Relaxed structures from a DFT study of an O vacancy holding one H in amorphous In-Ga-Zn oxide (In:Ga:Zn = 4:1:1)

They can include metastable forms and reference structures, such as a clean host or a free molecule. Learned potentials proposed many of the starting structures, and made any amorphous part.

A periodic cell (Ga12HIn48O101Zn12, charge +1), relaxed in HSE06:
174
Lattice="13.0452 0 0 0 13.0452 0 0 0 13.0452" pbc="T T T"
Ga 2.497 12.605 0.242
O 3.253 8.302 0.266
O 9.559 2.459 0.351
O 9.857 5.434 0.355
O 5.352 5.981 0.452
O 0.78 9.617 0.545
In 12.62 11.502 0.55
O 7.005 3.454 0.615
O 12.328 4.295 0.581
O 0.296 6.857 0.558
O 7.606 8.004 0.556
O 8.47 11.133 0.72
In 6.522 12.105 0.728
O 6.016 9.957 0.795
O 2.516 1.34 0.862
O 10.885 8.213 1.093
Zn 10.598 0.984 1.29
In 4.039 10.068 1.256
O 12.583 1.639 1.443
O 2.248 4.357 1.384
In 4.323 4.422 1.472
In 8.756 4.13 1.611
In 11.477 6.179 1.577
O 4.508 12.174 1.567
O 7.432 0.782 1.702
In 1.642 8.03 1.85
O 1.509 12.089 1.841
Zn 6.48 6.848 1.881
In 7.992 9.59 2.001
Ga 12.349 3.341 2.227
O 11.888 11.092 2.453
In 1.333 1.034 2.637
Ga 6.472 2.113 2.58
O 4.761 2.74 2.617
O 10.586 3.666 2.666
O 7.938 5.739 2.731
O 2.451 6.509 2.932
O 3.002 9.495 2.917
O 12.865 5.252 3.015
In 11.381 9.076 2.994
O 10.111 0.672 3.134
Ga 1.631 4.789 3.092
Zn 1.123 10.657 3.051
O 5.247 5.543 3.209
O 7.092 11.231 3.185
O 6.96 8.249 3.265
O 0.726 2.929 3.434
O 7.732 3.269 3.37
O 0.363 8.814 3.379
O 10.789 6.92 3.468
In 4.538 12.775 3.482
O 9.375 9.263 3.578
In 8.239 12.905 3.693
O 6.161 0.868 4.067
Ga 6.745 4.821 4.114
In 8.779 7.125 4.109
O 2.986 0.899 4.219
In 11.41 12.259 4.151
O 0.147 0.236 4.264
In 9.73 2.863 4.35
In 3.806 6.489 4.46
In 6.266 9.755 4.526
Zn 3.908 2.863 4.557
O 2.733 4.483 4.573
O 4.588 11.093 4.694
In 11.954 5.777 4.833
Ga 3.283 9.628 4.862
O 1.744 10.848 4.966
O 4.8 8.303 5.071
O 11.638 10.175 5.075
Zn 0.003 2.416 5.225
O 9.568 12.034 5.218
O 8.453 1.44 5.305
O 5.816 3.575 5.319
O 10.217 4.715 5.344
O 7.332 6.087 5.371
O 2.348 8.113 5.614
In 0.438 9.146 5.647
In 9.623 9.951 5.602
In 1.702 12.857 5.618
O 11.169 2.145 5.685
In 6.558 1.657 6.037
O 12.402 7.402 6.035
O 0.057 4.388 6.079
O 9.319 7.869 6.123
O 7.558 10.094 6.123
Zn 4.598 11.791 6.624
O 0.973 1.473 6.652
O 3.553 2.945 6.736
In 2.06 4.441 6.692
O 3.903 5.797 6.661
O 6.25 12.696 6.703
In 9.812 0.887 6.792
O 3.878 9.989 6.964
In 11.007 3.897 7.121
In 3.958 7.874 7.131
In 7.649 7.022 7.186
O 11.624 12.906 7.212
In 5.278 4.273 7.262
Ga 7.484 11.491 7.302
O 2.975 12.664 7.352
In 11.012 7.694 7.479
O 0.617 10.09 7.563
O 9.341 2.749 7.786
O 6.422 2.591 7.905
Ga 12.774 1.089 8.047
Zn 2.853 1.614 8.03
O 8.859 12.51 8.035
O 10.508 5.758 8.068
O 10.278 9.614 8.162
O 5.767 7.765 8.253
In 2.498 10.749 8.309
O 6.956 5.3 8.383
O 12.129 2.77 8.46
In 10.901 11.598 8.661
O 2.594 7.89 8.831
O 1.851 4.633 8.867
O 7.271 10.492 8.904
O 12.535 7.56 9.125
O 8.273 7.683 9.081
O 1.258 1.35 9.233
In 8.314 3.794 9.198
Zn 0.186 9.331 9.269
Zn 5.605 9.48 9.292
Ga 5.784 1.962 9.548
O 4.084 2.606 9.451
Ga 8.795 9.419 9.537
H 3.06 8.269 9.589
O 5.952 0.166 9.65
In 1.225 6.461 9.74
O 4.108 10.585 9.694
Ga 6.571 6.731 9.825
O 12.071 12.919 9.796
In 0.302 3.231 10.031
In 11.05 5.971 10.022
O 1.298 10.781 10.095
In 7.788 12.343 10.124
O 9.564 11.129 10.216
O 9.892 4.293 10.507
O 5.034 5.649 10.52
In 1.09 12.8 10.509
In 3.356 4.129 10.632
O 6.974 2.95 10.659
O 12.835 5.188 10.789
O 5.771 8.288 11.041
In 4.705 12.091 11.015
O 8.885 0.662 11.208
O 7.62 5.974 11.22
Zn 10.919 0.651 11.262
O 2.485 5.988 11.433
O 10.787 7.389 11.419
O 8.547 9.15 11.44
O 3.134 0.306 11.462
O 12.09 2.227 11.51
O 6.562 11.203 11.6
O 1.626 3.261 11.667
In 1.996 9.46 11.813
In 6.288 4.576 12.011
In 4.284 7.044 12.024
O 11.755 10.302 12.007
Ga 6.827 9.345 12.226
In 10.796 3.699 12.267
In 9.826 10.917 12.281
O 4.42 3.582 12.441
In 8.984 7.124 12.362
O 5.821 0.683 12.51
O 0.734 12.847 12.494
In 7.702 1.73 12.559
In 12.247 8.395 12.554
O 3.244 11.005 12.588
Zn 4.083 1.696 12.684
Zn 0.636 1.851 12.82
In 1.085 5.046 12.782
O 10.902 12.673 12.977

A periodic cell (Ga12HIn48O101Zn12, charge +1), relaxed in r2SCAN:
174
Lattice="13.0452 0 0 0 13.0452 0 0 0 13.0452" pbc="T T T"
H 2.517 8.398 0.082
Ga 2.541 12.583 0.239
O 9.58 2.384 0.374
O 9.836 5.404 0.356
O 5.343 6.042 0.357
O 7.597 8.033 0.532
In 12.761 11.425 0.498
O 6.991 3.423 0.596
O 12.333 4.263 0.56
O 0.276 6.82 0.666
O 3.172 8.039 0.712
O 0.678 9.529 0.732
O 5.936 9.95 0.732
O 2.492 1.353 0.833
O 8.561 11.079 0.756
In 6.547 12.075 0.757
O 10.792 8.29 1.078
Zn 10.623 0.839 1.227
In 3.96 10.067 1.348
O 12.551 1.591 1.414
In 4.328 4.442 1.396
O 2.272 4.624 1.466
In 8.742 4.102 1.589
In 11.418 6.155 1.589
O 4.482 12.173 1.605
O 7.441 0.759 1.682
Zn 6.448 6.871 1.802
O 1.499 12.091 1.827
In 7.879 9.599 2.028
In 1.466 7.958 2.148
Ga 12.312 3.307 2.199
Ga 6.443 2.109 2.485
O 4.737 2.732 2.528
O 11.922 11.141 2.464
In 1.339 1.024 2.621
O 10.562 3.688 2.669
O 7.902 5.76 2.692
O 12.801 5.238 3.026
In 11.25 9.147 2.978
O 2.841 9.538 3.002
O 10.071 0.628 3.069
O 5.228 5.532 3.118
Zn 0.913 10.719 3.067
Ga 1.58 4.779 3.201
O 6.882 11.257 3.208
O 7.693 3.269 3.329
O 6.769 8.255 3.255
O 0.727 2.942 3.378
O 2.157 6.585 3.519
O 10.75 6.97 3.452
O 0.199 8.843 3.572
O 9.242 9.261 3.615
In 4.595 12.661 3.568
In 8.177 12.918 3.69
O 6.135 0.91 4.036
Ga 6.723 4.808 4.057
In 8.727 7.114 4.108
O 3.016 0.878 4.214
In 11.342 12.335 4.175
O 0.091 0.364 4.281
In 9.663 2.957 4.378
Zn 3.948 2.75 4.456
In 3.916 6.294 4.538
O 2.777 4.311 4.595
In 6.075 9.686 4.596
In 11.928 5.853 4.842
Ga 3.05 9.692 4.859
O 4.416 11.042 4.89
O 1.519 10.978 4.963
Zn 12.979 2.382 5.148
O 4.464 8.28 5.146
O 11.464 10.301 5.072
O 9.432 12.057 5.221
O 8.418 1.495 5.301
O 5.764 3.605 5.272
O 7.179 6.113 5.329
O 10.158 4.805 5.364
In 1.677 12.958 5.646
O 11.126 2.192 5.65
In 9.479 9.962 5.668
In 0.138 9.327 5.754
In 6.502 1.676 6.025
O 0.022 4.397 6.038
O 12.358 7.442 6.114
O 9.276 7.821 6.085
O 7.402 10.077 6.144
O 2.139 8.857 6.296
O 0.998 1.633 6.651
In 2.021 4.213 6.682
O 3.849 5.798 6.681
O 6.111 12.72 6.661
In 9.781 0.923 6.804
O 3.648 2.857 6.818
Zn 4.48 11.782 6.871
In 11.053 3.922 7.114
O 11.65 12.987 7.108
In 7.635 7.018 7.167
In 5.309 4.313 7.255
In 3.903 7.851 7.313
Ga 7.391 11.548 7.268
O 2.736 12.451 7.441
O 4.255 9.974 7.518
In 10.949 7.713 7.558
O 9.376 2.791 7.789
O 13.004 10.226 7.844
O 6.463 2.639 7.886
O 10.121 9.658 7.924
O 8.778 12.557 7.971
Ga 12.816 1.101 8.069
Zn 2.932 1.615 8.142
O 10.542 5.749 8.118
In 2.178 10.291 8.054
O 5.831 7.716 8.243
O 7.007 5.308 8.369
In 11.217 11.445 8.447
O 12.157 2.778 8.48
O 1.898 4.605 8.835
O 7.279 10.541 8.895
O 8.382 7.698 9.05
O 2.551 8.114 8.979
Zn 5.559 9.578 9.097
O 1.339 1.372 9.244
In 8.393 3.877 9.212
O 12.507 7.667 9.269
Ga 8.8 9.472 9.448
Ga 5.878 2.009 9.532
O 6.126 0.22 9.611
O 4.134 2.526 9.564
In 1.304 6.538 9.598
O 12.249 12.869 9.682
Ga 6.626 6.789 9.825
Zn 12.82 9.524 9.839
In 0.351 3.241 10.046
O 1.436 10.656 10.043
O 4.265 10.682 10.009
In 7.996 12.378 10.034
In 11.135 5.991 10.073
O 9.754 11.103 10.085
In 1.306 12.719 10.428
O 9.979 4.288 10.523
O 5.067 5.644 10.468
In 3.372 4.16 10.603
O 7.055 2.968 10.673
O 12.949 5.224 10.761
O 5.908 8.304 10.97
In 2.923 9.524 11.059
In 4.956 12.278 11.072
Zn 11.062 0.539 11.166
O 9.039 0.681 11.187
O 7.694 5.961 11.175
O 2.471 6.003 11.399
O 8.633 9.166 11.398
O 3.204 0.28 11.484
O 12.132 2.164 11.488
O 10.877 7.319 11.56
O 11.945 10.131 11.596
O 1.668 3.248 11.704
O 6.794 11.289 11.655
In 4.258 7.128 11.891
In 6.308 4.606 11.982
Ga 6.876 9.388 12.177
In 9.904 10.785 12.199
In 10.813 3.614 12.269
O 4.427 3.604 12.425
In 9.009 7.136 12.375
O 0.79 12.809 12.406
O 5.816 0.711 12.522
In 7.749 1.709 12.505
Zn 4.042 1.742 12.663
In 12.315 8.383 12.676
O 3.194 10.93 12.687
Zn 0.648 1.792 12.785
In 1.093 5.062 12.77
O 11.009 12.493 12.89

A periodic cell (Ga12HIn48O101Zn12, charge +1), relaxed in HSE06:
174
Lattice="13.0452 0 0 0 13.0452 0 0 0 13.0452" pbc="T T T"
H 2.538 8.397 0.077
Ga 2.513 12.582 0.228
O 9.585 2.384 0.365
O 9.836 5.402 0.382
O 5.337 6.056 0.352
O 7.621 8.046 0.52
In 12.756 11.422 0.482
O 7.031 3.443 0.556
O 12.326 4.262 0.576
O 0.267 6.816 0.67
O 3.164 8.044 0.729
O 0.643 9.528 0.742
O 5.944 9.957 0.714
O 8.561 11.055 0.727
O 2.484 1.336 0.846
In 6.562 12.074 0.766
O 10.798 8.25 1.11
Zn 10.619 0.836 1.216
In 3.976 10.066 1.341
O 12.549 1.594 1.413
In 4.326 4.462 1.392
O 2.273 4.623 1.466
In 8.745 4.093 1.598
In 11.416 6.151 1.605
O 4.515 12.151 1.636
O 7.44 0.755 1.699
Zn 6.466 6.878 1.785
O 1.465 12.102 1.811
In 7.894 9.598 2.021
In 1.466 7.961 2.132
Ga 12.297 3.298 2.212
O 11.914 11.11 2.448
Ga 6.449 2.088 2.518
O 4.758 2.745 2.506
In 1.307 1.013 2.626
O 10.543 3.642 2.692
O 7.896 5.754 2.697
O 10.07 0.557 3.043
O 12.784 5.222 3.041
In 11.25 9.125 2.984
O 2.841 9.54 2.977
Zn 0.896 10.696 3.027
O 5.217 5.533 3.119
Ga 1.566 4.776 3.192
O 6.778 8.264 3.249
O 6.928 11.236 3.203
O 7.69 3.271 3.333
O 0.71 2.929 3.387
O 2.145 6.585 3.497
O 10.732 6.939 3.468
O 0.187 8.807 3.558
O 9.249 9.242 3.608
In 4.564 12.669 3.578
In 8.192 12.899 3.687
O 6.125 0.887 4.045
Ga 6.711 4.806 4.047
In 8.714 7.115 4.107
In 11.336 12.302 4.148
O 2.997 0.872 4.223
O 0.071 0.342 4.283
Zn 3.935 2.77 4.41
In 9.651 2.987 4.423
In 3.903 6.327 4.5
O 2.771 4.329 4.576
In 6.078 9.696 4.577
Ga 3.038 9.699 4.83
In 11.923 5.848 4.853
O 1.493 10.956 4.911
O 4.414 11.033 4.87
O 4.463 8.291 5.119
O 11.458 10.281 5.067
Zn 12.987 2.364 5.184
O 9.443 12.046 5.211
O 8.418 1.495 5.304
O 5.751 3.578 5.254
O 7.191 6.087 5.332
O 10.179 4.8 5.404
In 1.649 12.914 5.647
O 11.117 2.207 5.672
In 0.138 9.312 5.724
In 9.469 9.961 5.655
In 6.498 1.646 6.022
O 0.044 4.414 6.052
O 12.342 7.445 6.109
O 9.254 7.825 6.086
O 7.399 10.108 6.116
O 2.137 8.858 6.261
O 3.86 5.822 6.636
O 0.981 1.559 6.671
In 2.041 4.34 6.665
O 6.047 12.713 6.679
In 9.771 0.942 6.822
O 3.611 2.959 6.859
Zn 4.428 11.742 6.882
In 11.07 3.92 7.143
In 5.328 4.328 7.212
In 7.635 7.003 7.169
O 11.603 12.995 7.152
In 3.924 7.854 7.291
Ga 7.355 11.559 7.258
O 2.629 12.254 7.393
In 10.947 7.718 7.553
O 4.268 9.931 7.551
O 6.418 2.633 7.846
O 9.383 2.813 7.819
O 10.123 9.649 7.922
O 12.976 10.182 7.853
O 8.704 12.611 7.95
In 2.15 10.218 8.04
Ga 12.818 1.082 8.093
O 10.584 5.762 8.135
Zn 2.884 1.856 8.236
O 5.84 7.687 8.229
O 7.017 5.292 8.361
In 11.249 11.422 8.443
O 12.182 2.774 8.49
O 1.906 4.622 8.837
O 2.537 8.079 8.913
O 7.286 10.55 8.882
O 8.376 7.703 9.037
Zn 5.568 9.576 9.111
In 8.422 3.915 9.238
O 1.353 1.375 9.276
O 12.527 7.649 9.294
Ga 8.797 9.48 9.429
Ga 5.897 2.047 9.52
O 6.148 0.266 9.634
O 4.162 2.583 9.62
In 1.323 6.536 9.612
O 12.294 12.852 9.674
Ga 6.637 6.807 9.826
Zn 12.836 9.506 9.861
O 1.463 10.629 10.043
O 4.304 10.724 10.03
In 8.006 12.398 10.011
In 0.347 3.248 10.064
In 11.17 6.006 10.084
O 9.764 11.126 10.052
In 1.348 12.691 10.412
O 10.004 4.319 10.54
O 5.073 5.665 10.493
O 7.073 2.996 10.656
In 3.379 4.191 10.653
O 12.963 5.222 10.769
O 5.948 8.321 10.954
In 2.985 9.552 11.07
In 4.992 12.317 11.073
Zn 11.081 0.539 11.158
O 9.039 0.679 11.189
O 7.7 5.964 11.17
O 2.469 6.004 11.416
O 8.657 9.181 11.378
O 3.219 0.266 11.496
O 12.125 2.179 11.49
O 10.876 7.303 11.583
O 11.93 10.107 11.605
O 6.818 11.313 11.649
O 1.663 3.263 11.711
In 4.261 7.159 11.878
In 6.311 4.624 11.983
Ga 6.903 9.414 12.163
In 9.897 10.804 12.165
In 10.813 3.622 12.282
O 4.439 3.607 12.448
In 9.009 7.123 12.371
O 0.784 12.801 12.376
O 5.836 0.715 12.544
In 7.755 1.721 12.492
Zn 4.051 1.738 12.696
In 12.289 8.38 12.705
O 3.159 10.925 12.719
Zn 0.644 1.785 12.783
In 1.084 5.066 12.78
O 11.015 12.479 12.874
